Relaxed structures from a DFT study of the Σ51 (551)[1-10] symmetric tilt grain boundary in rock-salt ZrN

They can include metastable forms and reference structures, such as a clean host or a free molecule. Learned potentials proposed many of the starting structures, and made any amorphous part.

One form of the boundary (38 N and 38 Zr atoms), relaxed in r2SCAN:
76
Lattice="3.2427 0 0 1.6214 11.5788 0 0 0 25.2501" pbc="T T T"
N 4.053 10.459 0.16
Zr 4.053 8.224 0.529
N 4.053 5.906 0.754
Zr 0.811 3.587 0.996
N 0.811 1.344 1.365
Zr 2.432 10.685 1.807
N 2.432 8.45 2.158
Zr 2.432 6.185 2.332
N 2.432 3.81 2.54
Zr 2.432 1.5 3.065
N 4.053 10.934 3.567
Zr 4.053 8.72 3.796
N 4.053 6.369 3.899
Zr 0.811 4.003 4.076
N 0.811 1.783 4.426
N 2.432 8.936 5.437
Zr 2.432 11.304 5.37
N 2.432 4.299 5.517
Zr 2.432 6.568 5.466
Zr 0.811 4.264 6.97
N 4.053 6.51 7.071
Zr 4.053 8.892 7.097
N 4.053 11.195 7.175
Zr 2.432 1.699 8
N 2.432 4.062 8.481
Zr 2.432 6.392 8.652
N 2.432 8.65 8.764
Zr 2.432 10.915 9.003
N 0.811 1.579 9.596
Zr 0.811 3.813 9.966
N 4.053 6.141 10.223
Zr 4.053 8.472 10.418
N 4.053 10.676 10.744
Zr 2.432 1.308 11.155
N 2.432 3.598 11.562
Zr 2.432 5.919 11.806
N 2.432 8.206 12.014
Zr 2.432 10.46 12.39
N 0.811 1.12 12.785
Zr 0.811 3.355 13.154
N 0.811 5.672 13.379
Zr 4.053 7.991 13.621
N 4.053 10.235 13.99
Zr 2.432 0.894 14.432
N 2.432 3.129 14.783
Zr 2.432 5.394 14.957
N 2.432 7.769 15.165
Zr 2.432 10.079 15.69
N 0.811 0.645 16.192
Zr 0.811 2.859 16.421
N 0.811 5.209 16.524
Zr 4.053 7.576 16.701
N 4.053 9.796 17.051
Zr 2.432 0.275 17.995
N 2.432 2.643 18.062
Zr 2.432 5.011 18.091
N 2.432 7.28 18.142
Zr 4.053 7.315 19.595
Zr 0.811 2.687 19.722
N 0.811 5.069 19.696
N 0.811 0.384 19.8
Zr 2.432 9.879 20.625
N 2.432 7.517 21.106
Zr 2.432 5.187 21.277
N 2.432 2.928 21.389
Zr 2.432 0.664 21.629
N 4.053 10 22.221
Zr 4.053 7.766 22.591
N 0.811 5.437 22.848
Zr 0.811 3.107 23.043
N 0.811 0.903 23.369
Zr 2.432 10.271 23.78
N 2.432 7.981 24.187
Zr 2.432 5.66 24.431
N 2.432 3.372 24.64
Zr 2.432 1.119 25.015

One form of the boundary (76 N and 76 Zr atoms), relaxed in r2SCAN:
152
Lattice="6.4854 0 0 -1.6214 11.5788 0 0 0 25.518" pbc="T T T"
N -0.81 6.151 0.165
N 2.431 6.161 0.16
Zr 2.433 3.856 0.383
Zr 5.675 3.852 0.39
N 2.431 1.608 0.744
N 5.676 1.591 0.716
Zr 0.812 10.894 1.276
Zr 4.054 10.92 1.342
N 0.813 8.672 1.608
N 4.053 8.668 1.613
Zr 0.818 6.434 1.755
Zr 4.047 6.412 1.762
N 0.817 4.083 1.901
N 4.047 4.067 1.9
Zr 0.81 1.716 2.343
Zr 4.05 1.715 2.339
N -0.812 11.202 3.135
N 2.431 11.201 3.129
N -0.813 6.53 3.346
Zr -0.85 8.896 3.264
Zr 2.471 8.908 3.259
Zr 2.43 4.206 3.436
Zr 5.669 4.313 3.425
N 2.438 6.524 3.355
N 2.432 2.061 3.628
Zr 2.432 0.242 4.636
N 0.797 4.316 4.913
N 4.064 4.352 4.912
Zr 0.811 6.56 4.966
Zr 4.054 6.619 4.97
N 4.048 8.937 5.003
Zr 4.055 11.172 5.347
N 5.669 1.786 6.091
N 2.431 1.815 6.194
Zr 2.428 4.024 6.366
Zr 5.674 3.954 6.355
N -0.819 6.336 6.559
N 2.439 6.347 6.564
Zr -0.85 8.707 6.733
Zr 2.473 8.698 6.728
N -0.85 10.913 6.971
N 2.472 10.911 6.974
Zr 0.807 1.477 7.456
Zr 4.051 1.485 7.458
N 0.808 3.82 7.918
N 4.054 3.807 7.919
Zr 0.805 6.186 8.133
Zr 4.055 6.161 8.13
N 0.81 8.433 8.344
N 4.054 8.419 8.335
Zr 0.805 10.66 8.651
Zr 4.052 10.67 8.732
N 2.428 1.338 9.148
N 5.677 1.339 9.143
Zr 2.432 3.598 9.486
Zr 5.674 3.59 9.488
N -0.812 5.887 9.716
N 2.431 5.893 9.719
Zr -0.806 8.185 9.968
Zr 2.425 8.193 9.965
N -0.802 10.445 10.324
N 2.42 10.441 10.325
Zr 0.809 1.113 10.748
Zr 4.055 1.105 10.739
N 0.811 3.364 11.102
N 4.05 3.358 11.101
Zr 0.807 5.644 11.311
Zr 4.056 5.647 11.316
N 0.809 7.962 11.557
N 4.053 7.96 11.556
Zr 0.801 10.247 11.925
Zr 4.063 10.245 11.937
N 2.426 0.897 12.362
N 5.681 0.893 12.359
Zr 2.441 3.114 12.708
Zr 5.662 3.12 12.713
N 2.433 5.418 12.919
N 5.674 5.427 12.924
Zr -0.811 7.727 13.149
Zr 2.431 7.722 13.142
N -0.812 9.988 13.475
N 2.433 9.971 13.503
Zr 4.052 0.685 14.035
Zr 0.81 0.658 14.101
N 0.811 2.91 14.372
N 4.051 2.907 14.367
Zr 4.046 5.145 14.514
Zr 0.817 5.167 14.521
N 0.817 7.512 14.659
N 4.048 7.496 14.66
Zr 0.814 9.864 15.098
Zr 4.054 9.863 15.102
N 2.433 0.378 15.888
N 5.676 0.377 15.894
Zr 2.393 2.67 16.018
Zr 5.714 2.683 16.023
N 5.677 5.049 16.105
N 2.426 5.055 16.114
Zr -0.805 7.266 16.184
Zr 2.434 7.372 16.195
N 2.432 9.518 16.387
Zr 2.432 11.336 17.395
Zr 0.811 4.959 17.729
Zr 4.053 5.019 17.725
N 0.8 7.227 17.671
N 4.067 7.263 17.672
N 0.816 2.642 17.762
Zr 0.809 0.407 18.106
N -0.805 9.792 18.85
N 2.433 9.764 18.953
Zr -0.81 7.625 19.114
Zr 2.437 7.555 19.125
N 2.426 5.232 19.323
N 5.683 5.242 19.318
Zr 2.391 2.881 19.487
Zr 5.714 2.871 19.492
N 2.392 0.667 19.733
N 5.714 0.666 19.73
Zr 0.813 10.094 20.217
Zr 4.057 10.102 20.215
N 0.81 7.772 20.678
N 4.056 7.759 20.677
Zr 0.809 5.418 20.889
Zr 4.059 5.393 20.892
N 4.054 3.145 21.103
N 0.81 3.16 21.094
Zr 4.059 0.919 21.41
Zr 0.812 0.909 21.491
N -0.813 10.24 21.902
N 2.436 10.241 21.907
Zr -0.81 7.988 22.247
Zr 2.432 7.981 22.245
N 2.433 5.685 22.478
N 5.676 5.691 22.475
Zr 2.439 3.386 22.724
Zr 5.67 3.394 22.727
N 2.444 1.138 23.084
N 5.666 1.134 23.083
Zr 0.809 10.474 23.498
Zr 4.055 10.466 23.507
N 0.814 8.22 23.861
N 4.053 8.215 23.861
Zr 0.808 5.931 24.075
Zr 4.057 5.935 24.07
N 0.811 3.618 24.315
N 4.055 3.617 24.316
Zr 0.802 1.334 24.696
Zr 4.063 1.332 24.684
N -0.817 10.686 25.118
N 2.438 10.682 25.121
Zr -0.798 8.459 25.472
Zr 2.424 8.465 25.467

One form of the boundary (72 N and 72 Zr atoms), relaxed in r2SCAN:
144
Lattice="6.4854 0 0 -1.6214 11.5788 0 0 0 24.1357" pbc="T T T"
N -0.812 10.814 0.078
N 2.432 10.831 0.092
Zr -0.804 8.578 0.262
Zr 2.426 8.58 0.259
N -0.804 6.226 0.478
N 2.423 6.216 0.476
Zr 2.421 3.864 0.925
Zr 5.683 3.862 0.927
N 2.431 1.735 1.544
N 5.672 1.731 1.548
N 4.054 8.74 1.847
Zr 0.797 11.107 1.784
Zr 4.065 11.101 1.778
N 0.808 8.75 1.857
Zr 0.809 6.388 1.993
Zr 4.05 6.487 1.987
N 0.813 4.204 2.198
Zr 4.058 1.833 3.445
Zr 0.812 2.447 3.445
N -0.822 6.577 3.445
N 2.438 6.626 3.445
Zr -0.805 8.818 3.445
Zr 2.425 8.874 3.445
N -0.805 11.159 3.445
N 2.426 11.182 3.445
N 0.813 4.204 4.693
Zr 0.809 6.388 4.897
Zr 4.05 6.487 4.903
N 0.808 8.75 5.033
N 4.054 8.74 5.044
Zr 0.797 11.107 5.107
Zr 4.065 11.101 5.113
N 2.431 1.735 5.347
N 5.672 1.731 5.342
Zr 2.421 3.864 5.966
Zr 5.683 3.862 5.964
N -0.804 6.226 6.413
N 2.423 6.216 6.415
Zr -0.804 8.578 6.629
Zr 2.426 8.58 6.632
N -0.812 10.814 6.813
N 2.432 10.831 6.798
Zr 0.811 1.46 7.084
Zr 4.053 1.468 7.15
N 0.809 3.731 7.576
N 4.055 3.723 7.587
Zr 0.81 5.998 7.924
Zr 4.053 5.997 7.921
N 0.807 8.313 8.223
N 4.057 8.303 8.217
Zr 0.82 10.612 8.481
Zr 4.044 10.604 8.495
N 2.426 1.232 8.809
N 5.68 1.235 8.814
Zr 2.439 3.441 9.15
Zr 5.668 3.442 9.153
N -0.811 5.789 9.479
N 2.432 5.789 9.479
Zr -0.804 8.137 9.806
Zr 2.425 8.138 9.809
N -0.816 10.344 10.145
N 2.438 10.347 10.15
Zr 0.82 0.975 10.464
Zr 4.044 0.967 10.478
N 0.807 3.276 10.742
N 4.057 3.266 10.736
Zr 0.811 5.581 11.037
Zr 4.055 5.581 11.035
N 4.055 7.847 11.383
N 0.809 7.856 11.372
Zr 0.812 10.11 11.808
Zr 4.053 10.119 11.875
N 5.676 0.765 12.146
N 2.432 0.747 12.16
Zr 2.438 2.999 12.326
Zr 5.668 3.001 12.33
N 2.441 5.363 12.544
N 5.668 5.353 12.546
Zr -0.819 7.717 12.995
Zr 2.443 7.715 12.993
N -0.808 9.848 13.616
N 2.433 9.844 13.611
Zr 0.8 0.477 13.846
Zr 4.067 0.472 13.852
N 0.81 2.839 13.915
N 4.056 2.829 13.925
Zr 0.814 5.092 14.055
Zr 4.055 5.191 14.061
N 4.051 7.374 14.266
N 2.438 0.396 15.513
N 5.669 0.42 15.513
Zr 2.439 2.705 15.513
Zr 5.67 2.76 15.513
N 2.426 4.952 15.513
N 5.686 5.001 15.513
Zr 4.052 9.132 15.513
Zr 0.806 9.746 15.513
N 4.051 7.374 16.761
Zr 0.814 5.092 16.971
Zr 4.055 5.191 16.965
N 0.81 2.839 17.111
N 4.056 2.829 17.101
Zr 0.8 0.477 17.18
Zr 4.067 0.472 17.175
N -0.808 9.848 17.41
N 2.433 9.844 17.415
Zr -0.819 7.717 18.032
Zr 2.443 7.715 18.034
N 2.441 5.363 18.483
N 5.668 5.353 18.481
Zr 2.438 2.999 18.7
Zr 5.668 3.001 18.697
N 2.432 0.747 18.866
N 5.676 0.765 18.881
Zr 0.812 10.11 19.218
Zr 4.053 10.119 19.152
N 4.055 7.847 19.644
N 0.809 7.856 19.655
Zr 0.811 5.581 19.989
Zr 4.055 5.581 19.992
N 0.807 3.276 20.285
N 4.057 3.266 20.291
Zr 4.044 0.967 20.549
Zr 0.82 0.975 20.563
N -0.816 10.344 20.882
N 2.438 10.347 20.877
Zr -0.804 8.137 21.221
Zr 2.425 8.138 21.218
N -0.811 5.789 21.547
N 2.432 5.789 21.547
Zr 2.439 3.441 21.877
Zr 5.668 3.442 21.874
N 2.426 1.232 22.218
N 5.68 1.235 22.213
Zr 0.82 10.612 22.545
Zr 4.044 10.604 22.532
N 0.807 8.313 22.803
N 4.057 8.303 22.81
Zr 0.81 5.998 23.103
Zr 4.053 5.997 23.105
N 4.055 3.723 23.44
N 0.809 3.731 23.451
Zr 0.811 1.46 23.942
Zr 4.053 1.468 23.876

One form of the boundary (38 N and 38 Zr atoms), relaxed in r2SCAN:
76
Lattice="3.2427 0 0 1.6214 11.5788 0 0 0 25.5116" pbc="T T T"
Zr 4.053 10.439 0.209
N 4.053 8.179 0.562
Zr 4.053 5.895 0.769
N 0.811 3.596 1.052
Zr 0.811 1.321 1.41
N 2.432 10.665 1.8
Zr 2.432 8.437 2.19
N 2.432 6.116 2.367
Zr 2.432 3.794 2.666
N 2.432 1.596 2.951
Zr 4.053 10.911 3.452
N 4.053 8.68 3.834
Zr 4.053 6.417 3.948
N 0.811 4.058 4.131
Zr 0.811 1.652 4.664
N 2.432 0.388 5.467
Zr 2.432 8.745 5.531
N 2.432 6.524 5.57
Zr 2.432 4.325 5.652
N 0.811 4.307 7.13
Zr 4.053 6.6 7.198
N 4.053 8.965 7.215
Zr 4.053 11.348 7.458
N 2.432 1.819 8.344
Zr 2.432 4.003 8.585
N 2.432 6.379 8.778
Zr 2.432 8.734 8.865
N 2.432 10.94 9.258
Zr 0.811 1.539 9.698
N 0.811 3.838 10.141
Zr 4.053 6.197 10.37
N 4.053 8.462 10.535
Zr 4.053 10.678 10.921
N 2.432 1.361 11.367
Zr 2.432 3.629 11.703
N 2.432 5.919 11.95
Zr 2.432 8.215 12.181
N 2.432 10.472 12.545
Zr 0.811 1.14 12.965
N 0.811 3.4 13.318
Zr 0.811 5.684 13.525
N 4.053 7.982 13.808
Zr 4.053 10.257 14.166
N 2.432 0.914 14.556
Zr 2.432 3.141 14.946
N 2.432 5.463 15.122
Zr 2.432 7.785 15.422
N 2.432 9.982 15.706
Zr 0.811 0.667 16.208
N 0.811 2.899 16.59
Zr 0.811 5.161 16.704
N 4.053 7.521 16.887
Zr 4.053 9.927 17.42
N 2.432 11.191 18.223
Zr 2.432 2.834 18.287
N 2.432 5.055 18.326
Zr 2.432 7.254 18.408
N 4.053 7.272 19.886
N 0.811 2.614 19.971
Zr 0.811 4.979 19.954
Zr 0.811 0.231 20.213
N 2.432 9.76 21.1
Zr 2.432 7.576 21.341
N 2.432 5.2 21.533
Zr 2.432 2.845 21.621
N 2.432 0.639 22.014
Zr 4.053 10.039 22.454
N 4.053 7.741 22.897
Zr 0.811 5.382 23.126
N 0.811 3.116 23.291
Zr 0.811 0.901 23.677
N 2.432 10.218 24.123
Zr 2.432 7.949 24.459
N 2.432 5.66 24.706
Zr 2.432 3.364 24.937
N 2.432 1.106 25.301

One form of the boundary (38 N and 38 Zr atoms), relaxed in r2SCAN:
76
Lattice="3.2427 0 0 1.6214 11.5788 0 0 0 25.2502" pbc="T T T"
Zr 2.432 8.472 0.275
N 2.432 6.141 0.47
Zr 2.432 3.812 0.727
N 2.432 1.578 1.098
Zr 4.053 10.915 1.69
N 4.053 8.65 1.93
Zr 4.053 6.391 2.042
N 0.811 4.061 2.212
Zr 0.811 1.699 2.694
N 2.432 11.195 3.518
N 2.432 6.509 3.623
Zr 2.432 8.892 3.597
Zr 2.432 4.263 3.723
N 0.811 4.299 5.177
Zr 4.053 6.568 5.227
N 4.053 8.936 5.256
Zr 4.053 11.304 5.323
N 2.432 1.784 6.267
Zr 2.432 4.004 6.618
N 2.432 6.37 6.794
Zr 2.432 8.72 6.897
N 2.432 10.934 7.126
Zr 0.811 1.5 7.628
N 0.811 3.811 8.153
Zr 4.053 6.186 8.361
N 4.053 8.451 8.536
Zr 4.053 10.686 8.886
N 2.432 1.345 9.329
Zr 2.432 3.588 9.697
N 2.432 5.907 9.939
Zr 2.432 8.224 10.165
N 2.432 10.46 10.533
Zr 0.811 1.119 10.928
N 0.811 3.373 11.304
Zr 0.811 5.661 11.512
N 4.053 7.982 11.757
Zr 4.053 10.271 12.164
N 2.432 0.903 12.574
Zr 2.432 3.107 12.9
N 2.432 5.438 13.095
Zr 2.432 7.767 13.352
N 2.432 10 13.723
Zr 0.811 0.664 14.315
N 0.811 2.929 14.555
Zr 0.811 5.187 14.667
N 4.053 7.518 14.837
Zr 4.053 9.88 15.319
N 2.432 0.384 16.143
Zr 2.432 2.687 16.222
N 2.432 5.069 16.248
Zr 2.432 7.316 16.348
N 4.053 7.28 17.802
Zr 0.811 0.275 17.948
N 0.811 2.642 17.881
Zr 0.811 5.011 17.852
N 2.432 9.795 18.892
Zr 2.432 7.575 19.243
N 2.432 5.209 19.42
Zr 2.432 2.858 19.523
N 2.432 0.645 19.751
Zr 4.053 10.079 20.253
N 4.053 7.768 20.778
Zr 0.811 5.393 20.986
N 0.811 3.128 21.161
Zr 0.811 0.893 21.511
N 2.432 10.234 21.954
Zr 2.432 7.991 22.322
N 2.432 5.672 22.565
Zr 2.432 3.355 22.79
N 2.432 1.119 23.158
Zr 4.053 10.459 23.553
N 4.053 8.206 23.929
Zr 4.053 5.918 24.137
N 0.811 3.597 24.382
Zr 0.811 1.308 24.789
N 2.432 10.676 25.2

One form of the boundary (72 N and 72 Zr atoms), relaxed in r2SCAN:
144
Lattice="6.4854 0 0 1.6214 11.5788 0 0 0 24.308" pbc="T T T"
N 2.426 10.796 0.086
N 5.678 10.789 0.086
Zr 2.428 8.547 0.294
Zr 5.68 8.56 0.301
N 2.425 6.176 0.502
N 5.673 6.184 0.502
Zr 5.672 3.841 0.936
Zr 2.422 3.856 0.926
N 5.696 1.696 1.449
N 2.413 1.693 1.451
Zr 4.061 11.061 1.822
Zr 7.288 11.075 1.789
N 4.058 8.719 1.886
N 7.291 8.713 1.896
Zr 7.294 6.288 2.042
Zr 4.048 6.375 2.023
N 4.044 4.162 2.198
N 0.806 4.146 2.323
Zr 0.795 2.044 3.076
Zr 3.95 2.426 3.473
N 2.427 6.631 3.494
N 5.681 6.618 3.499
Zr 5.667 8.847 3.478
Zr 2.438 8.88 3.47
N 2.428 11.239 3.457
N 5.672 11.207 3.461
N 4.074 4.157 4.757
Zr 4.045 6.347 4.945
Zr 7.311 6.536 4.973
N 4.055 8.746 5.069
N 7.297 8.763 5.083
Zr 7.29 11.039 5.111
Zr 4.056 11.203 5.127
N 2.479 1.766 5.404
Zr 2.436 3.83 6.057
Zr 5.661 3.938 6.079
N 5.666 6.237 6.475
N 2.449 6.262 6.477
Zr 2.444 8.648 6.682
Zr 5.667 8.633 6.687
N 5.673 10.86 6.849
N 2.443 10.872 6.852
Zr 0.852 1.492 7.257
Zr 4.023 1.461 7.312
N 0.818 3.752 7.699
N 4.058 3.768 7.677
Zr 4.052 6.019 7.993
Zr 7.301 6.007 7.985
N 4.054 8.329 8.274
N 7.301 8.33 8.261
Zr 4.06 10.628 8.55
Zr 7.298 10.64 8.556
N 2.423 1.271 8.938
N 5.677 1.265 8.927
Zr 2.432 3.494 9.252
Zr 5.687 3.482 9.25
N 2.436 5.831 9.562
N 5.677 5.824 9.557
Zr 2.425 8.167 9.848
Zr 5.687 8.169 9.854
N 2.447 10.378 10.218
N 5.659 10.377 10.213
Zr 0.805 1.017 10.552
Zr 4.06 1.007 10.571
N 4.054 3.307 10.85
N 0.815 3.308 10.85
Zr 0.812 5.61 11.122
Zr 4.06 5.606 11.122
N 4.053 7.884 11.415
N 7.303 7.895 11.433
Zr 7.289 10.157 11.845
Zr 4.053 10.153 11.912
N 2.428 0.79 12.24
N 5.681 0.783 12.24
Zr 5.678 3.032 12.448
Zr 2.427 3.019 12.455
N 2.434 5.395 12.656
N 5.682 5.403 12.656
Zr 2.435 7.738 13.09
Zr 5.685 7.723 13.08
N 2.411 9.883 13.603
N 5.694 9.886 13.605
Zr 0.819 0.504 13.943
Zr 4.045 0.518 13.976
N 0.816 2.866 14.05
N 4.049 2.86 14.04
Zr 4.058 5.204 14.177
Zr 0.812 5.29 14.196
N 4.063 7.417 14.352
N 7.301 7.433 14.477
Zr 7.312 9.535 15.23
N 5.679 0.34 15.611
N 2.434 0.371 15.615
Zr 2.439 2.732 15.632
Zr 5.669 2.699 15.624
N 5.68 4.948 15.648
Zr 4.157 9.153 15.627
N 2.425 4.961 15.654
N 4.032 7.421 16.911
Zr 0.796 5.043 17.127
Zr 4.062 5.231 17.099
N 0.81 2.816 17.237
N 4.052 2.833 17.223
Zr 4.051 0.376 17.281
Zr 0.817 0.54 17.265
N 5.628 9.813 17.558
Zr 2.446 7.641 18.233
Zr 5.671 7.749 18.211
N 2.441 5.342 18.629
N 5.657 5.317 18.631
Zr 2.44 2.946 18.841
Zr 5.663 2.931 18.836
N 2.434 0.718 19.003
N 5.664 0.707 19.006
Zr 7.255 10.087 19.411
Zr 4.084 10.118 19.466
N 4.049 7.811 19.831
N 7.288 7.827 19.853
Zr 0.806 5.572 20.139
Zr 4.055 5.56 20.147
N 0.806 3.249 20.415
N 4.053 3.25 20.428
Zr 0.809 0.939 20.71
Zr 4.047 0.95 20.704
N 2.43 10.314 21.081
N 5.684 10.308 21.092
Zr 2.42 8.097 21.404
Zr 5.675 8.085 21.406
N 5.67 5.748 21.716
N 2.43 5.755 21.711
Zr 2.42 3.41 22.008
Zr 5.682 3.412 22.002
N 2.448 1.201 22.367
N 5.66 1.201 22.372
Zr 4.046 10.572 22.725
Zr 7.301 10.562 22.706
N 4.053 8.272 23.004
N 7.291 8.271 23.004
Zr 4.047 5.973 23.276
Zr 7.295 5.969 23.276
N 0.804 3.683 23.587
N 4.053 3.695 23.569
Zr 0.817 1.422 23.999
Zr 4.053 1.426 24.066

The cleaved cell (38 N and 38 Zr atoms, net moment 0.9 μB), relaxed in r2SCAN:
76
Lattice="3.2427 0 0 1.6214 11.5788 0 0 0 38.2501" pbc="T T F"
Zr 0.814 4.494 7.021
N 4.057 6.558 7.388
Zr 4.057 8.912 7.652
N 4.057 11.113 8
Zr 2.435 1.685 8.215
N 2.435 4.135 8.487
Zr 2.435 6.41 8.818
N 2.435 8.655 9.132
Zr 2.435 10.911 9.462
N 0.814 1.612 9.784
Zr 0.814 3.864 10.059
N 4.057 6.142 10.478
Zr 4.057 8.441 10.746
N 4.057 10.686 11.129
Zr 2.435 1.366 11.412
N 2.435 3.624 11.736
Zr 2.435 5.876 12.076
N 2.435 8.19 12.347
Zr 2.435 10.489 12.728
N 0.814 1.145 13.056
Zr 0.814 3.373 13.396
N 0.814 5.679 13.631
Zr 4.057 7.979 13.94
N 4.057 10.234 14.298
Zr 2.435 0.912 14.716
N 2.435 3.14 15.029
Zr 2.435 5.397 15.213
N 2.435 7.767 15.458
Zr 2.435 10.089 15.977
N 0.814 0.654 16.465
Zr 0.814 2.862 16.684
N 0.814 5.205 16.799
Zr 4.057 7.589 16.993
N 4.057 9.804 17.362
Zr 2.435 0.282 18.263
N 2.435 2.636 18.333
Zr 2.435 4.993 18.368
N 2.435 7.267 18.425
Zr 4.057 7.27 19.875
Zr 0.814 2.687 19.994
N 0.814 5.04 19.974
N 0.814 0.371 20.067
Zr 2.435 9.85 20.874
N 2.435 7.487 21.375
Zr 2.435 5.16 21.558
N 2.435 2.908 21.683
Zr 2.435 0.65 21.897
N 4.057 9.979 22.462
Zr 4.057 7.738 22.862
N 0.814 5.424 23.151
Zr 0.814 3.11 23.363
N 0.814 0.896 23.636
Zr 2.435 10.269 23.993
N 2.435 7.96 24.44
Zr 2.435 5.616 24.738
N 2.435 3.374 24.977
Zr 2.435 1.149 25.28
N 4.057 10.45 25.61
Zr 4.057 8.172 25.995
N 4.057 5.891 26.333
Zr 0.814 3.61 26.595
N 0.814 1.356 26.891
Zr 2.435 10.676 27.248
N 2.435 8.382 27.582
Zr 2.435 6.114 27.935
N 2.435 3.856 28.278
Zr 2.435 1.595 28.557
N 4.057 10.932 28.889
Zr 4.057 8.692 29.223
N 4.057 6.389 29.534
N 0.814 1.783 29.946
Zr 0.814 3.943 30.117
Zr 2.435 11.103 30.406
N 2.435 8.914 30.599
Zr 2.435 6.628 31.045
N 2.435 4.583 31.229

The cleaved cell (38 N and 38 Zr atoms, net moment 0.9 μB), relaxed in r2SCAN:
76
Lattice="3.2427 0 0 1.6214 11.5788 0 0 0 38.2501" pbc="T T F"
N 2.435 4.329 7.021
Zr 2.435 6.371 7.189
N 2.435 8.674 7.629
Zr 2.435 10.901 7.835
Zr 0.814 3.689 8.137
N 0.814 1.537 8.303
N 4.057 6.148 8.701
Zr 4.057 8.46 8.976
N 4.057 10.695 9.353
Zr 2.435 1.356 9.719
N 2.435 3.61 9.98
Zr 2.435 5.857 10.3
N 2.435 8.152 10.632
Zr 2.435 10.456 10.993
N 0.814 1.116 11.378
Zr 0.814 3.348 11.673
N 0.814 5.648 11.891
Zr 4.057 7.953 12.215
N 4.057 10.214 12.6
Zr 2.435 0.892 13.011
N 2.435 3.116 13.31
Zr 2.435 5.366 13.487
N 2.435 7.741 13.731
Zr 2.435 10.051 14.284
N 0.814 0.623 14.754
Zr 0.814 2.848 14.952
N 0.814 5.186 15.062
Zr 4.057 7.537 15.258
N 4.057 9.766 15.643
Zr 2.435 0.276 16.541
N 2.435 2.626 16.615
Zr 2.435 4.974 16.647
N 2.435 7.234 16.702
Zr 4.057 7.277 18.148
N 0.814 0.354 18.347
Zr 0.814 2.668 18.283
N 0.814 5.037 18.25
Zr 2.435 9.856 19.162
N 2.435 7.485 19.652
Zr 2.435 5.152 19.832
N 2.435 2.901 19.964
Zr 2.435 0.647 20.175
N 4.057 9.97 20.746
Zr 4.057 7.737 21.134
N 0.814 5.411 21.415
Zr 0.814 3.095 21.635
N 0.814 0.895 21.93
Zr 2.435 10.267 22.305
N 2.435 7.952 22.717
Zr 2.435 5.625 23.017
N 2.435 3.365 23.255
Zr 2.435 1.133 23.578
N 4.057 10.439 23.914
Zr 4.057 8.167 24.275
N 4.057 5.888 24.599
Zr 0.814 3.604 24.871
N 0.814 1.353 25.205
Zr 2.435 10.673 25.51
N 2.435 8.393 25.871
Zr 2.435 6.101 26.162
N 2.435 3.841 26.518
Zr 2.435 1.572 26.848
N 4.057 10.891 27.11
Zr 4.057 8.645 27.478
N 4.057 6.356 27.761
Zr 0.814 4.081 28.185
N 0.814 1.822 28.472
Zr 2.435 11.12 28.783
N 2.435 8.864 29.099
Zr 2.435 6.618 29.419
N 2.435 4.344 29.767
Zr 2.435 1.899 30.02
N 4.057 11.316 30.236
Zr 4.057 9.117 30.584
N 4.057 6.778 30.849
Zr 0.814 4.717 31.229
